Relaxed structures: CaIn2O4

One point defect at a time was put into CaIn2O4: O vacancy (next to 2 Ca and 3 In); Ca vacancy. The perfect cell has 28 atoms. Its lattice was held, and the atoms relaxed.

CaIn2O4 (Cmcm), relaxed in r2SCAN+D4:
{"group": "Cmcm", "cell": {"a": 3.194, "b": 10.547, "c": 10.432}, "sites": [["Ca", "4c", 0, 0.1119, 0.75], ["In", "8f", 0, 0.366, 0.5725], ["O", "4a", 0, 0, 0], ["O", "4c", 0, 0.457, 0.75], ["O", "8f", 0, 0.2728, 0.1127]]}

A neutral O vacancy (next to 2 Ca and 3 In) in CaIn2O4 (Cmcm), 28-atom cell, relaxed in r2SCAN:
27
Lattice="-1.6009 5.2859 0 6.4035 0 0 -3.2017 0 -10.4589" pbc="T T T"
O -3.201 0.012 -10.454
In -3.205 3.877 -9.689
In 0.002 3.879 -9.72
O -1.59 2.413 -9.302
O 1.589 2.409 -9.314
Ca 3.201 1.167 -7.869
O -0.002 4.826 -7.854
Ca 0.001 1.178 -7.848
O -3.198 4.817 -7.83
O 1.587 2.372 -6.453
O -1.588 2.395 -6.444
In 3.21 3.828 -5.97
In -0.005 3.863 -5.986
O 1.62 5.146 -5.196
O -1.607 5.274 -5.157
In -1.664 1.441 -4.46
In 1.668 1.465 -4.465
O -0.008 2.88 -4.042
O 4.802 0.422 -2.603
O 1.597 0.48 -2.591
Ca -1.555 4.158 -2.6
Ca 1.552 4.15 -2.565
O -0.004 2.903 -1.173
O 3.205 2.895 -1.248
In 1.6 1.437 -0.751
In 4.802 1.427 -0.775
O 1.599 5.283 -0.021

A neutral O vacancy (next to 2 Ca and 3 In) in CaIn2O4 (Cmcm), 28-atom cell, relaxed in PBEsol:
27
Lattice="-1.6001 5.2835 0 6.4006 0 0 -3.2003 0 -10.4183" pbc="T T T"
O -3.2 0.025 -10.4
In -3.203 3.883 -9.652
In 0.002 3.884 -9.686
O -1.588 2.414 -9.259
O 1.587 2.409 -9.272
Ca 3.198 1.165 -7.855
Ca 0.002 1.175 -7.831
O -3.198 4.831 -7.796
O -0.002 4.838 -7.819
O -1.59 2.38 -6.428
O 1.588 2.356 -6.439
In 3.209 3.82 -5.95
In -0.005 3.854 -5.964
O 1.624 5.118 -5.142
O -1.608 5.257 -5.116
In -1.662 1.432 -4.443
In 1.664 1.458 -4.448
O -0.01 2.877 -4.019
O 4.801 0.409 -2.588
O 1.596 0.468 -2.576
Ca -1.554 4.16 -2.598
Ca 1.552 4.155 -2.566
O 3.204 2.905 -1.263
O -0.004 2.918 -1.179
In 1.6 1.446 -0.751
In 4.8 1.436 -0.776
O 3.199 0.008 -0.011

A neutral O vacancy (next to 2 Ca and 3 In) in CaIn2O4 (Cmcm), 28-atom cell, relaxed in r2SCAN+D4:
27
Lattice="-1.5969 5.2737 0 6.3874 0 0 -3.1937 0 -10.4322" pbc="T T T"
O -3.193 0.012 -10.427
In -3.197 3.869 -9.662
In 0.002 3.871 -9.696
O -1.586 2.406 -9.276
O 1.585 2.402 -9.288
Ca 0.001 1.176 -7.829
Ca 3.193 1.166 -7.849
O -3.191 4.805 -7.806
O -0.002 4.818 -7.835
O -1.583 2.386 -6.431
O 1.582 2.365 -6.44
In -0.005 3.854 -5.973
In 3.202 3.817 -5.948
O 1.615 5.137 -5.179
O -1.603 5.262 -5.142
In 1.665 1.462 -4.453
In -1.66 1.439 -4.449
O -0.007 2.875 -4.029
O 4.79 0.419 -2.598
O 1.593 0.478 -2.585
Ca -1.552 4.147 -2.596
Ca 1.548 4.138 -2.563
O -0.004 2.899 -1.172
O 3.196 2.89 -1.249
In 4.79 1.424 -0.774
In 1.596 1.434 -0.75
O 1.595 5.272 -0.019

A neutral Ca vacancy in CaIn2O4 (Cmcm), 28-atom cell, spin-polarized, relaxed in r2SCAN:
27
Lattice="-1.6009 5.2859 0 6.4035 0 0 -3.2017 0 -10.4589" pbc="T T T"
In -0.007 3.949 -9.807
In -3.194 3.78 -9.661
O -1.505 2.453 -9.385
O 1.513 2.509 -9.346
Ca -0.017 1.378 -7.844
O -2.856 4.742 -7.844
O -0.313 4.745 -7.844
O -1.505 2.453 -6.304
O 1.513 2.509 -6.342
In 3.209 3.78 -6.028
In -0.007 3.949 -5.881
O 1.604 5.218 -5.109
O -1.598 5.268 -5.135
In -1.612 1.368 -4.472
In 1.602 1.426 -4.467
O -0.013 2.857 -3.962
O 3.206 2.856 -4.047
O 1.599 0.455 -2.623
O 4.801 0.455 -2.606
Ca -1.603 4.127 -2.613
Ca 1.599 4.127 -2.616
O 3.188 2.857 -1.268
O 0.004 2.856 -1.182
In 1.59 1.368 -0.758
In 4.804 1.426 -0.763
O -1.598 5.218 -0.12
O 1.604 5.268 -0.095

A neutral Ca vacancy in CaIn2O4 (Cmcm), 28-atom cell, spin-polarized, relaxed in PBEsol:
27
Lattice="-1.6001 5.2835 0 6.4006 0 0 -3.2003 0 -10.4183" pbc="T T T"
In -0.008 3.946 -9.761
In -3.191 3.777 -9.626
O -1.508 2.443 -9.338
O 1.514 2.502 -9.298
Ca -0.015 1.377 -7.814
O -2.856 4.753 -7.814
O -0.336 4.751 -7.814
O -1.508 2.443 -6.29
O 1.514 2.502 -6.33
In 3.209 3.777 -6.002
In -0.008 3.946 -5.867
O 1.606 5.209 -5.077
O -1.599 5.263 -5.108
In -1.607 1.375 -4.453
In 1.6 1.429 -4.448
O 3.205 2.86 -4.022
O -0.009 2.865 -3.94
O 1.601 0.443 -2.612
O 4.802 0.443 -2.597
Ca -1.6 4.127 -2.601
Ca 1.6 4.127 -2.608
O 3.191 2.865 -1.269
O 0.005 2.86 -1.187
In 1.593 1.375 -0.756
In 4.8 1.429 -0.761
O -1.594 5.209 -0.132
O 1.602 5.263 -0.101

A neutral Ca vacancy in CaIn2O4 (Cmcm), 28-atom cell, spin-polarized, relaxed in r2SCAN+D4:
27
Lattice="-1.5969 5.2737 0 6.3874 0 0 -3.1937 0 -10.4322" pbc="T T T"
In -0.006 3.94 -9.779
In -3.187 3.773 -9.635
O -1.503 2.445 -9.355
O 1.51 2.499 -9.318
Ca -0.015 1.376 -7.824
O -2.853 4.738 -7.824
O -0.308 4.739 -7.824
O -1.503 2.445 -6.293
O 1.51 2.499 -6.331
In 3.201 3.773 -6.014
In -0.006 3.94 -5.869
O 1.601 5.206 -5.098
O -1.595 5.255 -5.122
In -1.608 1.365 -4.461
In 1.598 1.423 -4.456
O -0.014 2.852 -3.952
O 3.198 2.851 -4.034
O 1.595 0.452 -2.617
O 4.789 0.452 -2.599
Ca -1.599 4.115 -2.607
Ca 1.595 4.115 -2.609
O 3.18 2.852 -1.264
O 0.005 2.851 -1.182
In 1.586 1.365 -0.755
In 4.792 1.423 -0.76
O -1.593 5.206 -0.119
O 1.599 5.255 -0.094
